Relaxed point defects in Al13MgNaTe20 (P1)

Each is one defect in a periodic cell, named by the atoms that it adds and removes. Nearby atoms may have rearranged, and its site needn't be the most stable one. Unless it was free, the lattice is the bulk crystal's, which may come from another functional.

One Al vacancy (Al25Mg2Na2Te40, net moment 1 μB), relaxed in r2SCAN+rVV10:
69
Lattice="-10.2233 10.305 -0.0131 -20.4086 10.401 10.425 0.2478 20.7133 0.0405" pbc="T T T"
Te -5.873 16.395 0.066
Te -4.368 12.119 0.75
Al -6.329 13.939 0.706
Te -2.363 18.833 0.718
Te -2.794 8.405 0.796
Mg -9.431 11.059 0.764
Te -4.265 22.485 0.773
Al -6.174 24.312 0.781
Al -9.221 21.513 0.867
Al -12.876 13.801 1.559
Al -12.715 24.145 1.557
Te -9.487 16.287 1.791
Te -9.357 26.611 1.829
Te -7.48 9.532 1.967
Te -7.377 19.99 1.976
Al -11.85 17.224 2.618
Al -11.763 27.596 2.577
Te -11.004 12.312 2.69
Te -10.791 22.638 2.686
Te -6.884 13.695 3.34
Te -13.678 15.528 3.303
Te -6.722 24.091 3.398
Te -13.465 25.793 3.374
Al -8.627 7.718 3.493
Al -8.545 18.122 3.507
Al -9.466 14.327 3.587
Al -9.303 24.699 3.624
Al -16.901 21.401 3.961
Al -16.735 31.81 4.02
Te -14.511 10.392 4.338
Te -11.001 8.512 4.446
Te -14.429 20.731 4.433
Te -10.902 18.916 4.457
Te -16.927 27.713 5.111
Na -12.899 13.132 5.226
Te -17.074 17.276 5.176
Na -12.788 23.339 5.377
Te -18.656 21.404 5.968
Te -20.401 25.059 6.032
Te -18.506 31.775 5.96
Te -20.286 35.309 6.065
Al -21.208 17.083 6.431
Al -21.041 27.567 6.562
Al -14.166 9.633 6.803
Al -17.839 19.014 6.898
Al -13.955 20.027 6.922
Al -17.784 29.331 6.933
Te -15.383 13.854 7.108
Te -23.81 17.339 7.052
Te -23.674 27.709 7.099
Te -15.343 24.22 7.163
Te -22.38 21.459 7.678
Al -17.07 12.003 7.768
Al -16.953 22.321 7.814
Te -22.214 31.769 7.877
Te -19.639 17.853 8.427
Te -26.359 19.941 8.541
Te -19.641 28.553 8.512
Te -26.242 30.283 8.607
Al -23.871 23.332 8.814
Al -23.76 33.623 8.787
Te -22.303 14.816 9.631
Mg -21.206 19.807 9.593
Te -28.77 23.459 9.61
Al -24.065 16.801 9.69
Te -22.125 25.173 9.652
Te -28.652 33.79 9.721
Al -23.814 27.271 9.772
Te -26.281 37.144 10.424
